Relaxed structures from a DFT study of AlMe3 adsorbed on W(110), with half a layer of O in threefold hollows (2×1)

They can include metastable forms and reference structures, such as a clean host or a free molecule. Learned potentials proposed many of the starting structures, and made any amorphous part.

A slab (AlC3H9O8W64), relaxed in r2SCAN+rVV10 with the first 32 atoms held:
85
Lattice="10.9511 0 0 -3.6504 10.3248 0 0 0 29" pbc="T T F"
W 0.913 1.291 5
W 3.65 1.291 5
W 6.388 1.291 5
W 9.126 1.291 5
W 0 3.872 5
W 2.738 3.872 5
W 5.476 3.872 5
W 8.213 3.872 5
W -0.913 6.453 5
W 1.825 6.453 5
W 4.563 6.453 5
W 7.301 6.453 5
W -1.825 9.034 5
W 0.913 9.034 5
W 3.65 9.034 5
W 6.388 9.034 5
W 0 0 7.235
W 2.738 0 7.235
W 5.476 0 7.235
W 8.213 0 7.235
W -0.913 2.581 7.235
W 1.825 2.581 7.235
W 4.563 2.581 7.235
W 7.301 2.581 7.235
W -1.825 5.162 7.235
W 0.913 5.162 7.235
W 3.65 5.162 7.235
W 6.388 5.162 7.235
W -2.738 7.744 7.235
W 0 7.744 7.235
W 2.738 7.744 7.235
W 5.476 7.744 7.235
W 9.111 1.316 9.448
W 6.375 9.052 9.448
W 0.905 1.299 9.497
W 3.635 1.299 9.455
W 6.38 1.305 9.495
W -0.012 3.879 9.492
W 2.718 3.873 9.452
W 5.462 3.885 9.504
W 8.189 3.89 9.462
W -0.92 6.46 9.497
W 1.814 6.471 9.474
W 4.539 6.478 9.511
W 7.279 6.463 9.46
W -1.83 9.042 9.491
W 0.921 9.032 9.478
W 3.647 9.049 9.503
W 5.391 0.088 11.637
W 3.512 5.215 11.613
W 10.866 0.082 11.651
W 1.845 2.539 11.712
W 7.306 2.57 11.715
W 4.466 2.652 11.671
W 9.931 2.663 11.652
W 0.908 5.116 11.699
W 6.388 5.146 11.73
W 9.004 5.241 11.67
W -0.008 7.695 11.694
W 5.489 7.747 11.688
W 8.099 7.83 11.658
W -0.884 10.29 11.709
W 4.583 10.311 11.688
W 2.627 7.751 11.903
O 1.338 0.896 12.849
O 6.827 0.912 12.844
O 0.418 3.467 12.845
O -1.389 8.632 12.848
O 5.877 3.49 12.869
O -0.497 6.044 12.857
O 4.247 8.758 12.914
O 4.982 6.073 12.959
H 1.761 8.444 13.812
C 2.273 7.51 14.161
H 1.485 6.859 14.538
H 2.437 4.309 14.608
Al 4.1 6.357 14.564
H 2.801 7.99 15.006
H 4.055 3.864 15.145
C 3.31 4.666 15.16
H 5.621 8.32 15.264
C 5.307 7.372 15.708
H 6.215 6.791 15.906
H 2.992 4.784 16.203
H 4.866 7.6 16.683

A slab (AlC3H9O8W64), relaxed in r2SCAN+rVV10 with the first 32 atoms held:
85
Lattice="10.9511 0 0 -3.6504 10.3248 0 0 0 29" pbc="T T F"
W 0.913 1.291 5
W 3.65 1.291 5
W 6.388 1.291 5
W 9.126 1.291 5
W 0 3.872 5
W 2.738 3.872 5
W 5.476 3.872 5
W 8.213 3.872 5
W -0.913 6.453 5
W 1.825 6.453 5
W 4.563 6.453 5
W 7.301 6.453 5
W -1.825 9.034 5
W 0.913 9.034 5
W 3.65 9.034 5
W 6.388 9.034 5
W 0 0 7.235
W 2.738 0 7.235
W 5.476 0 7.235
W 8.213 0 7.235
W -0.913 2.581 7.235
W 1.825 2.581 7.235
W 4.563 2.581 7.235
W 7.301 2.581 7.235
W -1.825 5.162 7.235
W 0.913 5.162 7.235
W 3.65 5.162 7.235
W 6.388 5.162 7.235
W -2.738 7.744 7.235
W 0 7.744 7.235
W 2.738 7.744 7.235
W 5.476 7.744 7.235
W 9.111 1.316 9.448
W 6.376 9.052 9.448
W 0.905 1.299 9.497
W 3.635 1.299 9.455
W 6.38 1.305 9.495
W -0.012 3.879 9.492
W 2.719 3.873 9.452
W 5.462 3.885 9.504
W 8.19 3.889 9.462
W -0.92 6.46 9.497
W 1.814 6.471 9.474
W 4.539 6.478 9.511
W 7.279 6.463 9.46
W -1.83 9.042 9.491
W 0.922 9.032 9.478
W 3.647 9.049 9.503
W 5.391 0.087 11.637
W 3.512 5.216 11.613
W 10.866 0.082 11.651
W 1.845 2.538 11.712
W 7.306 2.57 11.715
W 4.467 2.651 11.671
W 9.932 2.663 11.653
W 0.909 5.115 11.699
W 6.389 5.145 11.729
W 9.005 5.241 11.67
W -0.007 7.695 11.695
W 5.49 7.747 11.688
W 8.099 7.83 11.658
W -0.884 10.289 11.709
W 4.583 10.311 11.687
W 2.627 7.75 11.905
O 1.338 0.895 12.849
O 6.828 0.912 12.844
O 0.419 3.467 12.846
O -1.389 8.631 12.848
O 5.878 3.49 12.868
O -0.496 6.044 12.858
O 4.246 8.758 12.914
O 4.986 6.072 12.959
H 1.765 8.441 13.825
C 2.277 7.502 14.161
H 1.491 6.849 14.538
H 2.469 4.297 14.617
Al 4.115 6.357 14.568
H 2.81 7.975 15.008
H 4.087 3.872 15.17
C 3.334 4.667 15.174
H 5.629 8.332 15.259
C 5.329 7.378 15.7
H 6.244 6.802 15.875
H 3.006 4.79 16.214
H 4.905 7.596 16.685

A slab (AlC3H9O8W64), relaxed in r2SCAN+rVV10 with the first 32 atoms held:
85
Lattice="10.9511 0 0 -3.6504 10.3248 0 0 0 29" pbc="T T F"
W 0.913 1.291 5
W 3.65 1.291 5
W 6.388 1.291 5
W 9.126 1.291 5
W 0 3.872 5
W 2.738 3.872 5
W 5.476 3.872 5
W 8.213 3.872 5
W -0.913 6.453 5
W 1.825 6.453 5
W 4.563 6.453 5
W 7.301 6.453 5
W -1.825 9.034 5
W 0.913 9.034 5
W 3.65 9.034 5
W 6.388 9.034 5
W 0 0 7.235
W 2.738 0 7.235
W 5.476 0 7.235
W 8.213 0 7.235
W -0.913 2.581 7.235
W 1.825 2.581 7.235
W 4.563 2.581 7.235
W 7.301 2.581 7.235
W -1.825 5.162 7.235
W 0.913 5.162 7.235
W 3.65 5.162 7.235
W 6.388 5.162 7.235
W -2.738 7.744 7.235
W 0 7.744 7.235
W 2.738 7.744 7.235
W 5.476 7.744 7.235
W 0.902 1.301 9.496
W 3.63 1.299 9.455
W 6.377 1.296 9.493
W 9.104 1.302 9.454
W -0.017 3.878 9.498
W 2.722 3.89 9.482
W 5.452 3.883 9.484
W 8.2 3.883 9.456
W -0.917 6.454 9.506
W 1.817 6.454 9.483
W 4.558 6.459 9.505
W 7.286 6.468 9.456
W -1.834 9.044 9.497
W 0.896 9.041 9.458
W 3.638 9.042 9.497
W 6.374 9.054 9.452
W 4.46 2.664 11.646
W 5.375 0.081 11.665
W 10.852 0.092 11.656
W 1.828 2.55 11.716
W 7.308 2.558 11.706
W 9.939 2.683 11.654
W 6.388 5.13 11.667
W 9.016 5.262 11.694
W 0.003 7.728 11.709
W 5.472 7.739 11.671
W 2.644 7.839 11.661
W 8.107 7.831 11.669
W -0.895 10.298 11.711
W 4.578 10.311 11.707
W 0.941 5.162 11.759
W 3.541 5.221 11.781
O 1.331 0.9 12.85
O 5.892 3.458 12.849
O 6.809 0.906 12.85
O 0.411 3.443 12.878
O -0.502 6.082 12.88
O -1.39 8.661 12.862
O 4.094 8.67 12.854
O 5.195 6.117 13.053
C 2.453 5.567 13.712
H 1.423 5.336 14.022
H 2.667 6.557 14.13
Al 6.656 6.351 14.216
H 3.059 4.822 14.25
H 5.996 8.854 14.624
H 7.751 8.666 14.742
C 6.794 8.178 14.938
H 6.97 3.894 15.024
C 7.053 4.894 15.447
H 8.07 5.025 15.831
H 6.717 8.049 16.026
H 6.38 4.957 16.31

A slab (AlC3H9O8W64), relaxed in r2SCAN+rVV10 with the first 32 atoms held:
85
Lattice="10.9511 0 0 -3.6504 10.3248 0 0 0 29" pbc="T T F"
W 0.913 1.291 5
W 3.65 1.291 5
W 6.388 1.291 5
W 9.126 1.291 5
W 0 3.872 5
W 2.738 3.872 5
W 5.476 3.872 5
W 8.213 3.872 5
W -0.913 6.453 5
W 1.825 6.453 5
W 4.563 6.453 5
W 7.301 6.453 5
W -1.825 9.034 5
W 0.913 9.034 5
W 3.65 9.034 5
W 6.388 9.034 5
W 0 0 7.235
W 2.738 0 7.235
W 5.476 0 7.235
W 8.213 0 7.235
W -0.913 2.581 7.235
W 1.825 2.581 7.235
W 4.563 2.581 7.235
W 7.301 2.581 7.235
W -1.825 5.162 7.235
W 0.913 5.162 7.235
W 3.65 5.162 7.235
W 6.388 5.162 7.235
W -2.738 7.744 7.235
W 0 7.744 7.235
W 2.738 7.744 7.235
W 5.476 7.744 7.235
W 2.723 3.877 9.446
W 1.817 6.48 9.438
W 0.887 1.311 9.516
W 3.624 1.291 9.454
W 6.377 1.295 9.491
W 9.12 1.306 9.477
W -0.007 3.897 9.509
W 5.467 3.869 9.482
W 8.21 3.874 9.481
W -0.907 6.47 9.497
W 4.563 6.454 9.49
W 7.294 6.453 9.473
W -1.84 9.043 9.499
W 3.64 9.044 9.493
W 6.369 9.042 9.452
W 0.893 9.051 9.461
W 4.442 2.668 11.644
W 0.962 5.161 11.649
W 3.579 5.263 11.634
W 8.116 7.85 11.643
W 5.363 0.072 11.664
W 10.853 0.066 11.67
W 7.267 2.53 11.693
W 1.848 2.56 11.722
W 9.009 5.175 11.743
W -0.002 7.69 11.711
W 5.489 7.725 11.702
W 2.641 7.829 11.654
W -0.905 10.295 11.72
W 4.576 10.28 11.69
W 6.417 5.156 11.75
W 9.866 2.664 11.857
O 6.816 0.881 12.847
O 4.07 8.641 12.848
O 1.333 0.891 12.872
O 5.88 3.429 12.862
O 4.95 6.086 12.863
O -1.389 8.636 12.862
O -0.33 6.021 13.014
O 0.799 3.643 13.088
C 7.878 5.424 13.735
H 6.792 5.617 13.862
Al -0.576 4.397 13.996
H 8.805 1.412 14.136
C 9.555 2.203 14.099
H 8.309 6.307 14.22
H 7.978 4.554 14.399
H -0.463 1.774 14.482
H 9.173 2.872 14.893
C -0.384 4.812 15.875
H 0.156 5.753 16.003
H 0.181 4.03 16.388
H -1.34 4.912 16.394

A slab (AlC3H9O8W64), relaxed in r2SCAN+rVV10 with the first 32 atoms held:
85
Lattice="10.9511 0 0 -3.6504 10.3248 0 0 0 29" pbc="T T F"
W 0.913 1.291 5
W 3.65 1.291 5
W 6.388 1.291 5
W 9.126 1.291 5
W 0 3.872 5
W 2.738 3.872 5
W 5.476 3.872 5
W 8.213 3.872 5
W -0.913 6.453 5
W 1.825 6.453 5
W 4.563 6.453 5
W 7.301 6.453 5
W -1.825 9.034 5
W 0.913 9.034 5
W 3.65 9.034 5
W 6.388 9.034 5
W 0 0 7.235
W 2.738 0 7.235
W 5.476 0 7.235
W 8.213 0 7.235
W -0.913 2.581 7.235
W 1.825 2.581 7.235
W 4.563 2.581 7.235
W 7.301 2.581 7.235
W -1.825 5.162 7.235
W 0.913 5.162 7.235
W 3.65 5.162 7.235
W 6.388 5.162 7.235
W -2.738 7.744 7.235
W 0 7.744 7.235
W 2.738 7.744 7.235
W 5.476 7.744 7.235
W 7.288 6.467 9.442
W 0.901 1.301 9.495
W 3.636 1.299 9.464
W 6.377 1.302 9.516
W 9.105 1.308 9.461
W -0.01 3.879 9.495
W 2.722 3.884 9.459
W 5.468 3.876 9.497
W 8.195 3.881 9.451
W -0.924 6.455 9.486
W 1.806 6.468 9.466
W 4.547 6.47 9.502
W -1.83 9.041 9.494
W 0.903 9.042 9.482
W 3.638 9.046 9.512
W 6.369 9.048 9.457
W 6.408 5.158 11.65
W 3.53 5.256 11.639
W 5.354 0.091 11.698
W 10.841 0.082 11.657
W 1.844 2.558 11.717
W 4.451 2.647 11.661
W 7.314 2.576 11.732
W 9.927 2.675 11.663
W 0.917 5.134 11.709
W 9.032 5.269 11.651
W 0.004 7.74 11.73
W 5.485 7.718 11.704
W 2.645 7.784 11.734
W 8.116 7.836 11.656
W -0.927 10.313 11.708
W 4.57 10.301 11.711
O 0.419 3.481 12.85
O 1.314 0.916 12.852
O 6.848 0.935 12.871
O -0.488 6.035 12.876
O -1.439 8.67 12.861
O 4.17 8.67 12.881
O 5.9 3.513 12.979
O 5.053 5.956 13.01
C 1.51 8.428 13.578
H 0.519 8.123 13.947
H 1.626 9.47 13.932
H 2.22 7.831 14.17
Al 5.378 4.691 14.38
H 2.807 4.582 14.759
H 7.89 5.136 14.824
H 3.548 3.034 15.106
C 3.698 4.116 15.193
C 6.959 5.208 15.393
H 6.882 6.245 15.738
H 3.691 4.35 16.263
H 7.082 4.586 16.286

The free adsorbate (AlC3H9), relaxed in r2SCAN+rVV10:
13
AlC3H9
Al 0.002 0 0.001
C -0.265 -1.929 0.155
H -0.538 -2.364 -0.813
H -1.098 -2.16 0.826
H 0.61 -2.47 0.52
C 1.722 0.793 0.479
H 2.56 0.244 0.038
H 1.876 0.746 1.563
H 1.82 1.841 0.188
C -1.454 1.136 -0.632
H -1.232 1.521 -1.633
H -2.417 0.624 -0.694
H -1.586 2.019 0.001

A slab (AlC3H9O8W64), relaxed in rev-vdW-DF2 with the first 32 atoms held:
85
Lattice="10.9873 0 0 -3.6624 10.3589 0 0 0 29.0957" pbc="T T F"
W 0.916 1.295 5.017
W 3.662 1.295 5.017
W 6.409 1.295 5.017
W 9.156 1.295 5.017
W 0 3.885 5.017
W 2.747 3.885 5.017
W 5.494 3.885 5.017
W 8.24 3.885 5.017
W -0.916 6.474 5.017
W 1.831 6.474 5.017
W 4.578 6.474 5.017
W 7.325 6.474 5.017
W -1.831 9.064 5.017
W 0.916 9.064 5.017
W 3.662 9.064 5.017
W 6.409 9.064 5.017
W 0 0 7.259
W 2.747 0 7.259
W 5.494 0 7.259
W 8.24 0 7.259
W -0.916 2.59 7.259
W 1.831 2.59 7.259
W 4.578 2.59 7.259
W 7.325 2.59 7.259
W -1.831 5.179 7.259
W 0.916 5.179 7.259
W 3.662 5.179 7.259
W 6.409 5.179 7.259
W -2.747 7.77 7.259
W 0 7.77 7.259
W 2.747 7.77 7.259
W 5.494 7.77 7.259
W 0.904 1.303 9.525
W 3.644 1.303 9.487
W 6.396 1.306 9.541
W 9.135 1.314 9.49
W -0.01 3.891 9.523
W 2.729 3.897 9.486
W 5.484 3.889 9.523
W 8.219 3.893 9.481
W -0.928 6.477 9.518
W 1.812 6.491 9.496
W 4.562 6.495 9.53
W 7.311 6.491 9.472
W -1.834 9.068 9.526
W 0.909 9.069 9.513
W 3.656 9.074 9.537
W 6.391 9.08 9.487
W 5.383 0.12 11.705
W 10.878 0.088 11.695
W 1.847 2.564 11.746
W 4.463 2.671 11.694
W 9.954 2.686 11.699
W 0.912 5.146 11.737
W 6.422 5.179 11.682
W 3.538 5.278 11.673
W 9.055 5.288 11.688
W 5.493 7.747 11.741
W 8.141 7.868 11.694
W -0.919 10.343 11.743
W 4.58 10.335 11.744
W 7.334 2.593 11.769
W 0.017 7.767 11.78
W 2.645 7.803 11.792
O 1.33 0.917 12.895
O 6.856 0.932 12.91
O 0.426 3.489 12.893
O -0.498 6.044 12.918
O -1.436 8.696 12.91
O 4.172 8.706 12.933
O 5.92 3.53 13.024
O 5.072 5.99 13.052
C 1.52 8.216 13.708
H 0.496 7.969 14.051
H 1.738 9.218 14.119
H 2.162 7.482 14.237
Al 5.394 4.718 14.446
H 2.803 4.575 14.776
H 7.864 5.441 14.85
H 3.579 3.05 15.214
C 3.7 4.146 15.253
C 6.982 5.221 15.472
H 6.785 6.119 16.082
H 7.268 4.416 16.169
H 3.672 4.435 16.317

A slab (AlC3H9O8W64), relaxed in vdW-DF2 with the first 32 atoms held:
85
Lattice="11.2424 0 0 -3.7475 10.5994 0 0 0 29.7714" pbc="T T F"
W 0.937 1.325 5.133
W 3.747 1.325 5.133
W 6.558 1.325 5.133
W 9.369 1.325 5.133
W 0 3.975 5.133
W 2.811 3.975 5.133
W 5.622 3.975 5.133
W 8.431 3.975 5.133
W -0.937 6.625 5.133
W 1.873 6.625 5.133
W 4.684 6.625 5.133
W 7.495 6.625 5.133
W -1.874 9.274 5.133
W 0.937 9.274 5.133
W 3.747 9.274 5.133
W 6.558 9.274 5.133
W 0 0 7.428
W 2.811 0 7.428
W 5.622 0 7.428
W 8.431 0 7.428
W -0.937 2.65 7.428
W 1.873 2.65 7.428
W 4.684 2.65 7.428
W 7.495 2.65 7.428
W -1.874 5.299 7.428
W 0.937 5.299 7.428
W 3.747 5.299 7.428
W 6.558 5.299 7.428
W -2.811 7.95 7.428
W 0 7.95 7.428
W 2.811 7.95 7.428
W 5.622 7.95 7.428
W 3.727 1.333 9.705
W 9.347 1.345 9.711
W -0.008 3.979 9.744
W 2.794 3.987 9.707
W 5.614 3.979 9.748
W 8.41 3.982 9.701
W -0.945 6.628 9.745
W 1.857 6.643 9.719
W 7.482 6.643 9.694
W 0.937 9.276 9.74
W 6.541 9.29 9.71
W 0.929 1.332 9.751
W 6.548 1.339 9.761
W 4.667 6.652 9.758
W -1.872 9.277 9.752
W 3.749 9.286 9.763
W 3.607 5.406 11.936
W 5.505 0.14 11.961
W 11.124 0.085 11.97
W 1.912 2.606 12.023
W 4.559 2.725 11.97
W 10.172 2.744 11.969
W 0.948 5.246 12.008
W 6.582 5.294 11.953
W 9.252 5.403 11.96
W 5.635 7.92 12.024
W 8.321 8.05 11.969
W -0.912 10.567 12.021
W 4.705 10.561 12.024
W 7.52 2.648 12.051
W 0.044 7.929 12.057
W 2.692 7.966 12.11
O 1.368 0.919 13.172
O 7.019 0.94 13.187
O 0.441 3.549 13.167
O -0.517 6.162 13.186
O -1.45 8.877 13.185
O 4.282 8.904 13.228
O 6.043 3.613 13.324
O 5.198 6.086 13.363
C 1.631 8.235 14.153
H 0.592 8.065 14.454
H 2.208 7.442 14.648
H 1.93 9.2 14.566
Al 5.547 4.818 14.778
H 2.96 4.604 15.171
H 8.06 5.432 15.202
H 3.797 3.15 15.694
C 3.874 4.243 15.653
C 7.15 5.324 15.802
H 6.991 6.279 16.315
H 7.363 4.579 16.577
H 3.854 4.6 16.689

A slab (AlC3H9O8W64), relaxed in rev-vdW-DF2 with the first 32 atoms held:
85
Lattice="10.9873 0 0 -3.6624 10.3589 0 0 0 29.0957" pbc="T T F"
W 0.916 1.295 5.017
W 3.662 1.295 5.017
W 6.409 1.295 5.017
W 9.156 1.295 5.017
W 0 3.885 5.017
W 2.747 3.885 5.017
W 5.494 3.885 5.017
W 8.24 3.885 5.017
W -0.916 6.474 5.017
W 1.831 6.474 5.017
W 4.578 6.474 5.017
W 7.325 6.474 5.017
W -1.831 9.064 5.017
W 0.916 9.064 5.017
W 3.662 9.064 5.017
W 6.409 9.064 5.017
W 0 0 7.259
W 2.747 0 7.259
W 5.494 0 7.259
W 8.24 0 7.259
W -0.916 2.59 7.259
W 1.831 2.59 7.259
W 4.578 2.59 7.259
W 7.325 2.59 7.259
W -1.831 5.179 7.259
W 0.916 5.179 7.259
W 3.662 5.179 7.259
W 6.409 5.179 7.259
W -2.747 7.77 7.259
W 0 7.77 7.259
W 2.747 7.77 7.259
W 5.494 7.77 7.259
W 0.904 1.303 9.525
W 3.644 1.303 9.487
W 6.396 1.306 9.541
W 9.135 1.314 9.49
W -0.01 3.891 9.523
W 2.729 3.897 9.486
W 5.484 3.888 9.523
W 8.219 3.893 9.481
W -0.928 6.477 9.518
W 1.812 6.491 9.496
W 4.562 6.495 9.53
W 7.311 6.491 9.472
W -1.834 9.068 9.526
W 0.909 9.069 9.513
W 3.656 9.074 9.537
W 6.391 9.08 9.487
W 5.383 0.12 11.705
W 10.878 0.089 11.695
W 1.847 2.564 11.746
W 4.463 2.671 11.694
W 9.954 2.686 11.699
W 0.912 5.146 11.737
W 6.422 5.179 11.682
W 3.538 5.278 11.674
W 9.055 5.288 11.688
W 5.493 7.747 11.741
W 8.141 7.868 11.694
W -0.919 10.343 11.744
W 4.58 10.335 11.744
W 7.334 2.593 11.768
W 0.016 7.767 11.78
W 2.645 7.803 11.791
O 1.33 0.917 12.895
O 6.856 0.932 12.91
O 0.426 3.489 12.893
O -0.498 6.044 12.918
O -1.436 8.696 12.91
O 4.172 8.706 12.933
O 5.92 3.53 13.025
O 5.072 5.99 13.051
C 1.52 8.218 13.707
H 0.496 7.971 14.051
H 1.738 9.22 14.118
H 2.163 7.485 14.237
Al 5.404 4.723 14.447
H 2.812 4.557 14.765
H 7.926 5.221 14.866
H 3.607 3.061 15.266
C 3.711 4.159 15.264
C 6.997 5.239 15.459
H 6.891 6.263 15.856
H 3.672 4.488 16.317
H 7.149 4.572 16.323

A slab (AlC3H9O8W64), relaxed in vdW-DF2 with the first 32 atoms held:
85
Lattice="11.2424 0 0 -3.7475 10.5994 0 0 0 29.7714" pbc="T T F"
W 0.937 1.325 5.133
W 3.747 1.325 5.133
W 6.558 1.325 5.133
W 9.369 1.325 5.133
W 0 3.975 5.133
W 2.811 3.975 5.133
W 5.622 3.975 5.133
W 8.431 3.975 5.133
W -0.937 6.625 5.133
W 1.873 6.625 5.133
W 4.684 6.625 5.133
W 7.495 6.625 5.133
W -1.874 9.274 5.133
W 0.937 9.274 5.133
W 3.747 9.274 5.133
W 6.558 9.274 5.133
W 0 0 7.428
W 2.811 0 7.428
W 5.622 0 7.428
W 8.431 0 7.428
W -0.937 2.65 7.428
W 1.873 2.65 7.428
W 4.684 2.65 7.428
W 7.495 2.65 7.428
W -1.874 5.299 7.428
W 0.937 5.299 7.428
W 3.747 5.299 7.428
W 6.558 5.299 7.428
W -2.811 7.95 7.428
W 0 7.95 7.428
W 2.811 7.95 7.428
W 5.622 7.95 7.428
W 3.727 1.333 9.705
W 9.347 1.346 9.711
W -0.008 3.98 9.744
W 2.794 3.987 9.707
W 5.614 3.979 9.748
W 8.41 3.982 9.701
W -0.945 6.628 9.745
W 1.857 6.643 9.719
W 7.482 6.643 9.694
W 0.937 9.276 9.74
W 6.541 9.29 9.71
W 0.928 1.332 9.751
W 6.547 1.339 9.761
W 4.667 6.652 9.758
W -1.872 9.277 9.752
W 3.749 9.287 9.763
W 3.606 5.407 11.935
W 5.505 0.141 11.961
W 11.124 0.085 11.97
W 1.911 2.606 12.023
W 4.559 2.725 11.969
W 10.172 2.744 11.969
W 0.947 5.246 12.008
W 6.582 5.295 11.953
W 9.252 5.403 11.96
W 5.634 7.92 12.024
W 8.321 8.05 11.969
W -0.913 10.567 12.021
W 4.704 10.561 12.024
W 7.52 2.649 12.051
W 0.044 7.93 12.057
W 2.692 7.966 12.11
O 1.368 0.919 13.172
O 7.018 0.941 13.187
O 0.441 3.549 13.167
O -0.517 6.162 13.186
O -1.45 8.877 13.185
O 4.282 8.904 13.228
O 6.042 3.614 13.323
O 5.197 6.086 13.363
C 1.632 8.235 14.153
H 0.592 8.065 14.454
H 2.208 7.442 14.648
H 1.93 9.2 14.566
Al 5.542 4.818 14.777
H 2.956 4.623 15.174
H 7.995 5.637 15.196
C 3.867 4.241 15.646
H 3.776 3.148 15.663
C 7.147 5.311 15.805
H 7.492 4.464 16.409
H 6.92 6.125 16.502
H 3.853 4.576 16.689

A slab (O8W64), relaxed in rev-vdW-DF2 with the first 32 atoms held:
72
Lattice="10.9873 0 0 -3.6624 10.3589 0 0 0 29.0957" pbc="T T F"
W 0.916 1.295 5.017
W 3.662 1.295 5.017
W 6.409 1.295 5.017
W 9.156 1.295 5.017
W 0 3.885 5.017
W 2.747 3.885 5.017
W 5.494 3.885 5.017
W 8.24 3.885 5.017
W -0.916 6.474 5.017
W 1.831 6.474 5.017
W 4.578 6.474 5.017
W 7.325 6.474 5.017
W -1.831 9.064 5.017
W 0.916 9.064 5.017
W 3.662 9.064 5.017
W 6.409 9.064 5.017
W 0 0 7.259
W 2.747 0 7.259
W 5.494 0 7.259
W 8.24 0 7.259
W -0.916 2.59 7.259
W 1.831 2.59 7.259
W 4.578 2.59 7.259
W 7.325 2.59 7.259
W -1.831 5.179 7.259
W 0.916 5.179 7.259
W 3.662 5.179 7.259
W 6.409 5.179 7.259
W -2.747 7.77 7.259
W 0 7.77 7.259
W 2.747 7.77 7.259
W 5.494 7.77 7.259
W 0.905 1.304 9.528
W 3.644 1.307 9.489
W 6.399 1.304 9.528
W 9.137 1.307 9.489
W -0.01 3.894 9.528
W 2.728 3.897 9.489
W 5.483 3.894 9.528
W 8.222 3.897 9.489
W -0.926 6.484 9.528
W 1.812 6.487 9.489
W 4.567 6.484 9.528
W 7.306 6.487 9.488
W -1.842 9.074 9.528
W 0.897 9.076 9.489
W 3.652 9.074 9.528
W 6.39 9.077 9.489
W 5.389 0.089 11.699
W 10.883 0.09 11.699
W 1.841 2.569 11.747
W 7.335 2.57 11.747
W 4.474 2.678 11.7
W 9.968 2.68 11.699
W 0.925 5.159 11.747
W 6.419 5.16 11.746
W 3.558 5.269 11.699
W 9.053 5.269 11.699
W 0.01 7.749 11.747
W 5.503 7.749 11.747
W 2.642 7.859 11.699
W 8.137 7.859 11.699
W -0.906 10.339 11.747
W 4.588 10.339 11.747
O 1.341 0.915 12.899
O 6.834 0.915 12.899
O 0.426 3.505 12.899
O 5.918 3.506 12.897
O -0.49 6.096 12.899
O 5.003 6.095 12.898
O -1.406 8.685 12.899
O 4.087 8.684 12.899

A slab (O8W64), relaxed in vdW-DF2 with the first 32 atoms held:
72
Lattice="11.2424 0 0 -3.7475 10.5994 0 0 0 29.7714" pbc="T T F"
W 0.937 1.325 5.133
W 3.747 1.325 5.133
W 6.558 1.325 5.133
W 9.369 1.325 5.133
W 0 3.975 5.133
W 2.811 3.975 5.133
W 5.622 3.975 5.133
W 8.431 3.975 5.133
W -0.937 6.625 5.133
W 1.873 6.625 5.133
W 4.684 6.625 5.133
W 7.495 6.625 5.133
W -1.874 9.274 5.133
W 0.937 9.274 5.133
W 3.747 9.274 5.133
W 6.558 9.274 5.133
W 0 0 7.428
W 2.811 0 7.428
W 5.622 0 7.428
W 8.431 0 7.428
W -0.937 2.65 7.428
W 1.873 2.65 7.428
W 4.684 2.65 7.428
W 7.495 2.65 7.428
W -1.874 5.299 7.428
W 0.937 5.299 7.428
W 3.747 5.299 7.428
W 6.558 5.299 7.428
W -2.811 7.95 7.428
W 0 7.95 7.428
W 2.811 7.95 7.428
W 5.622 7.95 7.428
W 3.728 1.338 9.711
W 9.349 1.338 9.711
W 2.791 3.988 9.712
W 8.412 3.988 9.711
W 1.854 6.638 9.711
W 7.476 6.638 9.711
W 0.918 9.287 9.711
W 6.539 9.288 9.711
W 0.928 1.335 9.753
W 6.55 1.335 9.753
W -0.008 3.985 9.753
W 5.613 3.985 9.753
W -0.945 6.635 9.753
W 4.676 6.635 9.753
W -1.882 9.285 9.753
W 3.739 9.284 9.753
W 5.505 0.092 11.974
W 11.127 0.091 11.974
W 1.903 2.62 12.027
W 7.524 2.62 12.026
W 4.569 2.741 11.975
W 10.19 2.742 11.974
W 0.966 5.27 12.026
W 6.587 5.269 12.026
W 3.632 5.391 11.974
W 9.253 5.391 11.974
W 0.029 7.919 12.027
W 5.65 7.919 12.026
W 2.695 8.04 11.975
W 8.316 8.041 11.974
W -0.908 10.57 12.027
W 4.713 10.569 12.027
O 1.375 0.924 13.179
O 6.997 0.924 13.179
O 0.439 3.574 13.178
O 6.06 3.574 13.179
O -0.498 6.224 13.179
O 5.123 6.224 13.178
O -1.435 8.874 13.179
O 4.186 8.873 13.179
